Relaxed point defects in GdAl4 (Imma)

Each is one defect in a periodic cell, named by the atoms that it adds and removes. Nearby atoms may have rearranged, and its site needn't be the most stable one. Unless it was free, the lattice is the bulk crystal's, which may come from another functional.

One interstitial H atom (Al16Gd4H), relaxed in r2SCAN with the lattice free:
21
Lattice="-2.2109 -9.4932 6.8124 6.6516 15.8176 -6.8124 -0.0375 25.3238 -13.6248" pbc="T T T"
H 4.404 30.059 -14.056
Al 4.407 28.164 -13.743
Al 2.25 23.743 -12.057
Gd 2.183 26.897 -12.101
Al -0.053 22.409 -11.012
Al 4.436 22.38 -10.904
Al 4.39 25.076 -10.904
Al 2.174 22.465 -9.61
Al -0.028 17.404 -8.379
Gd 4.306 20.56 -8.342
Al 2.196 15.724 -6.796
Gd -0.018 11.073 -5.286
Al 4.365 14.22 -5.245
Al 2.227 9.23 -4.2
Al 0.001 9.173 -2.797
Al 0.005 6.506 -2.681
Al 4.418 9.302 -2.681
Al 2.211 7.904 -1.599
Gd 2.327 4.741 -1.53
Al -0.003 0.306 -0.118
Al -0.003 3.253 0.016
